Relaxed crystal structures

LiTaO3 (Pnma), relaxed in HSE06:
{"group": "Pnma", "cell": {"a": 5.066, "b": 8.701, "c": 4.694}, "sites": [["Li", "4a", 0, 0, 0], ["Ta", "4c", 0.0507, 0.25, 0.4414], ["O", "4c", 0.3804, 0.25, 0.6975], ["O", "8d", 0.208, 0.6059, 0.7123]]}

AgTaO3 (R-3), relaxed in HSE06:
{"group": "R-3", "cell": {"a": 5.362, "c": 16.664}, "sites": [["Ag", "6c", 0, 0, 0.3616], ["Ta", "6c", 0, 0, 0.1559], ["O", "18f", 0.3244, 0.0567, 0.2332]]}

AgTaTeO6 (P312), relaxed in HSE06:
{"group": "P312", "cell": {"a": 5.281, "c": 5.307}, "sites": [["Ag", "1a", 0, 0, 0], ["Ta", "1d", "1/3", "2/3", 0.5], ["Te", "1f", "2/3", "1/3", 0.5], ["O", "6l", 0.3897, 0.0097, 0.2988]]}

CuTaO3 (R-3), relaxed in HSE06:
{"group": "R-3", "cell": {"a": 5.299, "c": 14.916}, "sites": [["Cu", "6c", 0, 0, 0.3843], ["Ta", "6c", 0, 0, 0.1539], ["O", "18f", 0.3235, 0.0362, 0.2391]]}

AgTaO3 (C2/m), relaxed in r2SCAN:
{"group": "C2/m", "cell": {"a": 9.522, "b": 8.348, "c": 7.212, "beta": 85.89}, "sites": [["Ag", "4g", 0, 0.1932, 0], ["Ag", "4i", 0.2373, 0, 0.7934], ["Ta", "4h", 0, 0.201, 0.5], ["Ta", "4i", 0.2579, 0, 0.2766], ["O", "4i", 0.1262, 0, 0.5505], ["O", "4i", 0.336, 0, 0.0403], ["O", "8j", 0.1091, 0.1695, 0.2551], ["O", "8j", 0.1252, 0.3394, 0.6084]]}

AgTaO3 (C2/m), relaxed in HSE06:
{"group": "C2/m", "cell": {"a": 9.531, "b": 8.418, "c": 7.345, "beta": 88.65}, "sites": [["Ag", "4g", 0, 0.206, 0], ["Ag", "4i", 0.2377, 0, 0.7972], ["Ta", "4h", 0, 0.2002, 0.5], ["Ta", "4i", 0.2509, 0, 0.2861], ["O", "4i", 0.1282, 0, 0.55], ["O", "4i", 0.3207, 0, 0.0553], ["O", "8j", 0.1011, 0.1672, 0.262], ["O", "8j", 0.1279, 0.3392, 0.6046]]}

NaAgTa2O6 (C2/m), relaxed in r2SCAN:
{"group": "C2/m", "cell": {"a": 9.549, "b": 8.413, "c": 7.118, "beta": 85.99}, "sites": [["Na", "4g", 0, 0.2885, 0], ["Ag", "4i", 0.242, 0, 0.7883], ["Ta", "4h", 0, 0.2034, 0.5], ["Ta", "4i", 0.2493, 0, 0.2785], ["O", "4i", 0.1253, 0, 0.5525], ["O", "4i", 0.3373, 0, 0.0395], ["O", "8j", 0.1088, 0.1687, 0.254], ["O", "8j", 0.1241, 0.3406, 0.6125]]}

AgCuTa2O6 (C2/m), relaxed in HSE06:
{"group": "C2/m", "cell": {"a": 9.481, "b": 8.526, "c": 7.1, "beta": 92.69}, "sites": [["Ag", "4g", 0, 0.2967, 0], ["Cu", "4i", 0.2233, 0, 0.7982], ["Ta", "4h", 0, 0.2008, 0.5], ["Ta", "4i", 0.2385, 0, 0.2819], ["O", "4i", 0.1332, 0, 0.5596], ["O", "4i", 0.3009, 0, 0.039], ["O", "8j", 0.0917, 0.1636, 0.26], ["O", "8j", 0.1308, 0.3409, 0.6095]]}

Ag2TaNbO6 (C2/m), relaxed in r2SCAN:
{"group": "C2/m", "cell": {"a": 9.531, "b": 8.352, "c": 7.189, "beta": 85.62}, "sites": [["Ag", "4g", 0, 0.1869, 0], ["Ag", "4i", 0.2404, 0, 0.7901], ["Ta", "4h", 0, 0.2001, 0.5], ["Nb", "4i", 0.2601, 0, 0.274], ["O", "4i", 0.125, 0, 0.5517], ["O", "4i", 0.3376, 0, 0.0387], ["O", "8j", 0.1099, 0.1696, 0.2535], ["O", "8j", 0.125, 0.339, 0.6084]]}

AgTiTaO5 (C2/m), relaxed in r2SCAN:
{"group": "C2/m", "cell": {"a": 19.535, "b": 3.78, "c": 6.466, "beta": 91.86}, "sites": [["Ag", "4i", 0.4607, 0, 0.1979], ["Ti", "4i", 0.2832, 0, 0.181], ["Ta", "4i", 0.351, 0, 0.7253], ["O", "4i", 0.2435, 0, 0.8561], ["O", "4i", 0.3644, 0, 0.0432], ["O", "4i", 0.1762, 0, 0.2532], ["O", "4i", 0.3156, 0, 0.441], ["O", "4i", 0.4409, 0, 0.6776]]}

AgTiTaO5 (P-1), relaxed in HSE06:
{"group": "P-1", "cell": {"a": 3.785, "b": 6.461, "c": 10.008, "alpha": 93.12, "beta": 100.15, "gamma": 89.99}, "sites": [["Ag", "2i", 0.462, 0.2044, 0.4205], ["Ti", "2i", 0.2806, 0.1836, 0.0658], ["Ta", "2i", 0.3428, 0.7322, 0.1992], ["O", "2i", 0.1822, 0.2492, 0.8547], ["O", "2i", 0.2438, 0.8552, 0.9867], ["O", "2i", 0.3105, 0.4441, 0.1298], ["O", "2i", 0.3551, 0.0503, 0.2255], ["O", "2i", 0.4263, 0.6914, 0.3769]]}

AgTaO3 (C2/c), relaxed in HSE06:
{"group": "C2/c", "cell": {"a": 17.344, "b": 8.416, "c": 9.54, "beta": 122.02}, "sites": [["Ag", "4e", 0, 0.0059, 0.25], ["Ag", "4e", 0, 0.4153, 0.25], ["Ag", "8f", 0.0999, 0.2269, 0.114], ["Ta", "8f", 0.1444, 0.2395, 0.6459], ["Ta", "8f", 0.2438, 0.4501, 0.491], ["O", "8f", 0.0294, 0.2133, 0.6], ["O", "8f", 0.1266, 0.4034, 0.478], ["O", "8f", 0.1378, 0.0709, 0.4903], ["O", "8f", 0.1866, 0.413, 0.8094], ["O", "8f", 0.2091, 0.0928, 0.8316], ["O", "8f", 0.2241, 0.2464, 0.3459]]}
